Relaxed structures from a DFT study of (allyl)(cyclopentadienyl)palladium adsorbed on bare Cu(111)

They can include metastable forms and reference structures, such as a clean host or a free molecule. Learned potentials proposed many of the starting structures, and made any amorphous part.

A slab (C8Cu64H10Pd), relaxed in r2SCAN+rVV10 with the first 32 atoms held:
83
Lattice="10.07 0 0 -5.035 8.7209 0 0 0 27" pbc="T T F"
Cu 0 1.454 5
Cu 2.518 1.454 5
Cu 5.035 1.454 5
Cu 7.553 1.454 5
Cu -1.259 3.634 5
Cu 1.259 3.634 5
Cu 3.776 3.634 5
Cu 6.294 3.634 5
Cu -2.518 5.814 5
Cu 0 5.814 5
Cu 2.518 5.814 5
Cu 5.035 5.814 5
Cu -3.776 7.994 5
Cu -1.259 7.994 5
Cu 1.259 7.994 5
Cu 3.776 7.994 5
Cu 1.259 0.727 7.056
Cu 3.776 0.727 7.056
Cu 6.294 0.727 7.056
Cu 8.811 0.727 7.056
Cu 0 2.907 7.056
Cu 2.518 2.907 7.056
Cu 5.035 2.907 7.056
Cu 7.553 2.907 7.056
Cu -1.259 5.087 7.056
Cu 1.259 5.087 7.056
Cu 3.776 5.087 7.056
Cu 6.294 5.087 7.056
Cu -2.518 7.267 7.056
Cu 0 7.267 7.056
Cu 2.518 7.267 7.056
Cu 5.035 7.267 7.056
Cu 2.483 0.013 9.091
Cu 5.004 0.014 9.076
Cu 7.532 0.009 9.088
Cu 10.04 0.015 9.088
Cu 1.229 2.2 9.085
Cu 3.747 2.196 9.087
Cu 6.255 2.194 9.081
Cu 8.773 2.22 9.116
Cu -0.049 4.377 9.113
Cu 2.488 4.398 9.114
Cu 5.001 4.399 9.122
Cu 7.517 4.381 9.1
Cu 1.25 6.55 9.101
Cu 6.238 6.548 9.124
Cu -1.29 6.567 9.081
Cu 3.764 6.532 9.18
Cu -0.039 1.488 11.112
Cu 2.469 1.477 11.132
Cu 4.981 1.453 11.123
Cu 7.51 1.458 11.117
Cu 1.209 3.65 11.099
Cu 3.728 3.609 11.093
Cu 6.231 3.578 11.092
Cu -2.509 5.903 11.096
Cu -0.035 5.852 11.099
Cu -3.803 8.043 11.115
Cu -1.289 8.042 11.118
Cu 1.205 8.044 11.086
Cu 3.758 8.05 11.109
Cu -1.341 3.681 11.217
Cu 2.462 5.837 11.24
Cu 5.068 5.794 11.396
Pd 6.859 4.759 13.149
H 3.746 7.546 13.218
H -0.492 3.306 13.293
C 2.309 5.98 13.315
C 3.623 6.457 13.252
H 1.515 6.701 13.483
C 4.81 5.686 13.594
H 2.129 4.975 13.686
C -1.293 3.72 13.899
H 4.527 4.741 14.056
H 5.446 6.303 14.232
H 7.472 1.933 14.262
H -0.567 5.801 14.325
C 7.719 2.958 14.499
C -1.272 5.01 14.53
C 7.091 3.777 15.45
C -2.313 5.04 15.471
H 6.242 3.501 16.059
H -2.569 5.879 16.102

A slab (C8Cu64H10Pd), relaxed in r2SCAN+rVV10 with the first 32 atoms held:
83
Lattice="10.07 0 0 -5.035 8.7209 0 0 0 27" pbc="T T F"
Cu 0 1.454 5
Cu 2.518 1.454 5
Cu 5.035 1.454 5
Cu 7.553 1.454 5
Cu -1.259 3.634 5
Cu 1.259 3.634 5
Cu 3.776 3.634 5
Cu 6.294 3.634 5
Cu -2.518 5.814 5
Cu 0 5.814 5
Cu 2.518 5.814 5
Cu 5.035 5.814 5
Cu -3.776 7.994 5
Cu -1.259 7.994 5
Cu 1.259 7.994 5
Cu 3.776 7.994 5
Cu 1.259 0.727 7.056
Cu 3.776 0.727 7.056
Cu 6.294 0.727 7.056
Cu 8.811 0.727 7.056
Cu 0 2.907 7.056
Cu 2.518 2.907 7.056
Cu 5.035 2.907 7.056
Cu 7.553 2.907 7.056
Cu -1.259 5.087 7.056
Cu 1.259 5.087 7.056
Cu 3.776 5.087 7.056
Cu 6.294 5.087 7.056
Cu -2.518 7.267 7.056
Cu 0 7.267 7.056
Cu 2.518 7.267 7.056
Cu 5.035 7.267 7.056
Cu 2.477 0.021 9.09
Cu 4.997 0.019 9.094
Cu 7.512 0.021 9.097
Cu 10.033 0.021 9.091
Cu 1.221 2.202 9.094
Cu 3.736 2.197 9.086
Cu 6.255 2.202 9.095
Cu 8.774 2.199 9.093
Cu -0.038 4.383 9.097
Cu 2.48 4.392 9.11
Cu 4.999 4.381 9.091
Cu 7.513 4.382 9.094
Cu -1.295 6.561 9.094
Cu 1.23 6.556 9.139
Cu 3.726 6.554 9.113
Cu 6.256 6.566 9.087
Cu -0.049 1.479 11.131
Cu 2.468 1.479 11.129
Cu 4.983 1.487 11.125
Cu 7.504 1.49 11.124
Cu 1.204 3.647 11.111
Cu 3.746 3.64 11.108
Cu -1.318 3.653 11.12
Cu 6.248 3.659 11.134
Cu -2.576 5.84 11.123
Cu -0.077 5.834 11.129
Cu 5.007 5.837 11.111
Cu -3.825 8.022 11.13
Cu -1.319 8.027 11.113
Cu 1.202 8.049 11.129
Cu 3.737 8.033 11.107
Cu 2.492 5.827 11.222
H 1.346 4.108 13.63
C 1.379 5.189 13.643
H 3.561 5.618 13.639
C 2.546 5.986 13.589
C 2.141 7.349 13.847
H -0.784 5.744 13.9
C 0.25 6.057 13.863
C 0.72 7.401 13.895
H 2.804 8.202 13.872
H 0.115 8.289 13.986
Pd 1.415 6.357 15.796
H 0.212 4.46 17.488
C 0.539 5.491 17.547
H 3.385 7.351 17.535
C 2.328 7.121 17.574
C 1.912 5.779 17.729
H 2.643 4.977 17.774
H -0.213 6.21 17.854
H 1.677 7.932 17.883

The free adsorbate (C8H10Pd), relaxed in r2SCAN+rVV10:
19
C8H10Pd
Pd -0.254 0.075 -0.016
C 1.73 -0.009 1.176
C 2.169 0.231 -0.151
C 1.698 -0.832 -0.946
C 1.06 -1.799 -0.087
C 1.101 -1.3 1.227
H 1.912 0.629 2.027
H 2.687 1.11 -0.5
H 1.835 -0.941 -2.011
H 0.65 -2.746 -0.401
H 0.719 -1.785 2.111
C -1.965 0.171 -1.269
C -1.761 1.376 -0.552
C -1.775 1.267 0.862
H -2.657 -0.573 -0.889
H -1.8 0.154 -2.34
H -1.432 2.283 -1.048
H -1.46 2.111 1.464
H -2.459 0.576 1.343

A slab (C8Cu64H10Pd), relaxed in rev-vdW-DF2 with the first 32 atoms held:
83
Lattice="10.204 0 0 -5.102 8.8369 0 0 0 27.3591" pbc="T T F"
Cu 0 1.473 5.066
Cu 2.551 1.473 5.066
Cu 5.102 1.473 5.066
Cu 7.653 1.473 5.066
Cu -1.276 3.682 5.066
Cu 1.276 3.682 5.066
Cu 3.826 3.682 5.066
Cu 6.378 3.682 5.066
Cu -2.551 5.891 5.066
Cu 0 5.891 5.066
Cu 2.551 5.891 5.066
Cu 5.102 5.891 5.066
Cu -3.826 8.1 5.066
Cu -1.276 8.1 5.066
Cu 1.276 8.1 5.066
Cu 3.826 8.1 5.066
Cu 1.276 0.737 7.15
Cu 3.826 0.737 7.15
Cu 6.378 0.737 7.15
Cu 8.928 0.737 7.15
Cu 0 2.946 7.15
Cu 2.551 2.946 7.15
Cu 5.102 2.946 7.15
Cu 7.653 2.946 7.15
Cu -1.276 5.155 7.15
Cu 1.276 5.155 7.15
Cu 3.826 5.155 7.15
Cu 6.378 5.155 7.15
Cu -2.551 7.364 7.15
Cu 0 7.364 7.15
Cu 2.552 7.364 7.15
Cu 5.102 7.364 7.15
Cu 2.53 0.018 9.213
Cu 5.068 0.022 9.21
Cu 7.614 0.012 9.207
Cu 10.172 0.007 9.199
Cu 1.253 2.236 9.216
Cu 3.809 2.232 9.204
Cu 8.904 2.197 9.172
Cu 6.353 2.253 9.238
Cu -0.011 4.445 9.2
Cu 7.633 4.446 9.209
Cu 2.532 4.458 9.247
Cu -1.291 6.65 9.221
Cu 6.327 6.653 9.209
Cu 5.101 4.462 9.263
Cu 1.245 6.629 9.271
Cu 3.781 6.621 9.27
Cu -1.242 3.588 11.156
Cu 3.833 3.671 11.235
Cu -2.634 6.005 11.23
Cu 1.21 8.152 11.248
Cu 3.78 8.17 11.235
Cu -0.006 1.471 11.265
Cu 2.541 1.502 11.283
Cu 5.087 1.512 11.287
Cu 7.618 1.486 11.283
Cu 1.253 3.685 11.274
Cu -1.306 8.144 11.294
Cu -3.856 8.173 11.252
Cu 6.439 3.738 11.384
Cu -0.131 5.877 11.387
Cu 2.438 5.906 11.42
Cu 5.073 5.951 11.408
Pd -1.851 4.736 13.174
C 2.202 5.64 13.524
C 4.685 6.08 13.461
C 3.322 6.488 13.523
H 3.13 7.57 13.594
H 2.348 4.576 13.735
H 4.905 5.044 13.743
H 1.226 6.048 13.79
H 5.434 6.803 13.791
H 8.44 2.128 14.732
C -1.781 3.198 14.923
H 0.394 3.73 14.995
H 6.225 3.636 15.086
C -0.644 4.044 15.06
C 7.249 4.002 15.103
C -1.114 5.373 15.312
C -2.54 5.341 15.355
H -0.494 6.248 15.49
H -3.191 6.187 15.56

A slab (C8Cu64H10Pd), relaxed in vdW-DF2 with the first 32 atoms held:
83
Lattice="10.6168 0 0 -5.3084 9.1944 0 0 0 28.4661" pbc="T T F"
Cu 0 1.533 5.271
Cu 2.655 1.533 5.271
Cu 5.308 1.533 5.271
Cu 7.963 1.533 5.271
Cu -1.327 3.831 5.271
Cu 1.327 3.831 5.271
Cu 3.981 3.831 5.271
Cu 6.636 3.831 5.271
Cu -2.655 6.13 5.271
Cu 0 6.13 5.271
Cu 2.655 6.13 5.271
Cu 5.308 6.13 5.271
Cu -3.981 8.428 5.271
Cu -1.327 8.428 5.271
Cu 1.327 8.428 5.271
Cu 3.981 8.428 5.271
Cu 1.327 0.766 7.439
Cu 3.981 0.766 7.439
Cu 6.636 0.766 7.439
Cu 9.289 0.766 7.439
Cu 0 3.065 7.439
Cu 2.655 3.065 7.439
Cu 5.308 3.065 7.439
Cu 7.963 3.065 7.439
Cu -1.327 5.363 7.439
Cu 1.327 5.363 7.439
Cu 3.981 5.363 7.439
Cu 6.636 5.363 7.439
Cu -2.655 7.662 7.439
Cu 0 7.662 7.439
Cu 2.655 7.662 7.439
Cu 5.308 7.662 7.439
Cu 0.007 4.631 9.543
Cu 2.627 9.172 9.539
Cu 2.629 0.012 9.572
Cu 5.289 0.014 9.573
Cu 10.595 0.031 9.589
Cu 1.283 2.304 9.602
Cu 3.96 2.303 9.566
Cu 6.608 2.322 9.576
Cu 9.26 2.313 9.588
Cu 2.655 4.625 9.617
Cu 7.936 4.613 9.577
Cu -1.347 6.912 9.571
Cu 1.356 6.886 9.597
Cu 6.587 6.905 9.62
Cu 5.329 4.623 9.667
Cu 3.974 6.863 9.681
Cu 7.853 1.395 11.656
Cu 2.604 1.55 11.743
Cu 5.255 1.527 11.737
Cu 1.325 3.832 11.707
Cu 3.985 3.778 11.681
Cu -1.248 3.987 11.654
Cu -2.643 6.181 11.716
Cu -0.029 6.202 11.703
Cu 1.257 8.419 11.691
Cu -4.009 8.507 11.716
Cu -1.374 8.465 11.741
Cu 3.974 8.473 11.668
Cu 6.727 3.765 11.84
Cu -0.115 1.613 11.882
Cu 2.566 6.118 11.942
Cu 5.397 6.125 11.941
Pd 8.564 2.721 13.647
C 5.196 6.063 14.142
C 2.669 5.983 14.189
C 3.908 6.648 14.233
H 5.292 5.001 14.345
H 3.874 7.736 14.29
H 2.639 4.914 14.366
H 1.78 6.529 14.481
H 6.041 6.665 14.455
H 8.175 0.465 15.841
C 8.372 1.525 15.809
H -0.006 1.629 15.805
C -0.955 2.142 15.792
H 6.319 2.419 15.849
C 7.387 2.561 15.813
C -1.142 3.561 15.788
C 8.07 3.82 15.802
H -0.36 4.303 15.798
H 7.604 4.793 15.829

The free adsorbate (C8H10Pd), relaxed in rev-vdW-DF2:
19
C8H10Pd
Pd -0.097 0.204 0.14
C 1.39 -1.526 0.244
C 1.986 -0.491 -0.53
C 1.171 -0.324 -1.687
C 0.165 -1.359 -1.696
C 0.295 -2.093 -0.51
H 1.757 -1.898 1.198
H 2.864 0.091 -0.265
H 1.34 0.396 -2.484
H -0.582 -1.507 -2.471
H -0.33 -2.921 -0.189
C -1.1 2.089 0.003
C -1.728 1.213 0.931
C -0.932 0.775 2.026
H -0.385 2.836 0.354
H -1.603 2.324 -0.937
H -2.699 0.761 0.718
H -0.209 1.455 2.483
H -1.302 -0.022 2.672

The free adsorbate (C8H10Pd), relaxed in vdW-DF2:
19
C8H10Pd
Pd -0.071 0.273 0.18
C 1.408 -1.6 0.205
C 1.998 -0.54 -0.546
C 1.212 -0.381 -1.727
C 0.236 -1.456 -1.773
C 0.356 -2.197 -0.598
H 1.769 -1.982 1.147
H 2.858 0.045 -0.265
H 1.397 0.33 -2.517
H -0.483 -1.61 -2.561
H -0.254 -3.035 -0.301
C -1.188 2.188 0.053
C -1.762 1.303 1.003
C -0.984 0.88 2.112
H -0.465 2.934 0.361
H -1.717 2.399 -0.867
H -2.706 0.816 0.787
H -0.247 1.54 2.552
H -1.356 0.094 2.756
